Computed properties of CaScAgTe3 (Cmcm)

This crystal was modelled from SrScCuTe3 (Cmcm; itself a constructed crystal) by replacing Cu by Ag, then replacing Sr by Ca.

PBEsol: plane-wave DFT (GPAW), gave the structure
HSE06: hybrid DFT (VASP), at the PBEsol geometry
PET-OMAD-S: machine-learned potential, relaxed for itself
r2SCAN: meta-GGA DFT (VASP), relaxed for itself

Computing times, on virtual CPUs of a shared Intel Xeon server
Method | k-points | One run
PBEsol (GPAW) | 6×6×2 | 4.7 min on 6 CPUs
r2SCAN (VASP) | 6×6×2 | not given
TASK (VASP) | 6×6×2 | not given
PBE0-1/3 (VASP) | 4×4×1 | not given
HSE06 (VASP) | 4×4×1 | not given
PET-OMAD-S | n/a | under 1 s on 1 CPU
One run is the wall time to compute the 12-atom cell from scratch, at fixed geometry with those k-points, plus any analysis of its bands, orbitals and charges, which differs between methods.

Spin-orbit coupling is left out of the properties listed below, though the crystal holds Te.

Property | PBEsol | HSE06 | PET-OMAD-S | r2SCAN
Band gap (eV) | 0.25 | 0.97 | n/a | 0.68
Formation energy (eV/atom) | −1.039 | n/a | −1.047 | n/a
Volume per atom (Å³) | 26.51 | n/a | 26.63 | 28.15
Bulk modulus (GPa) | 46 | n/a | 42 | n/a
Shear modulus (GPa) | 13 | n/a | 13 | n/a
Debye temperature from elasticity (K) | 165 | n/a | 168 | n/a

PBE0-1/3 typically makes a semiconductor's gap 1.1 eV too wide. The hybrid PBE0-1/3 in the program VASP disagrees on the band gap, giving 2.04 eV.

At 0 K, PBEsol in the program VASP finds no imaginary vibration at the zone centre, though r2SCAN finds almost no stiffness against one strain.

The crystal is orthorhombic (Cmcm). Its primitive cell in fractional coordinates:
a, b, c = 7.311, 7.311, 10.883 Å; α, β, γ = 90°, 90°, 146.84°
Sc 0 0 0
Sc 0 0 0.5
Ag 0.4702 0.5298 0.25
Ag 0.5298 0.4702 0.75
Ca 0.7695 0.2305 0.25
Ca 0.2305 0.7695 0.75
Te 0.0963 0.9037 0.25
Te 0.9037 0.0963 0.75
Te 0.6436 0.3564 0.5486
Te 0.3564 0.6436 0.4514
Te 0.3564 0.6436 0.0486
Te 0.6436 0.3564 0.9514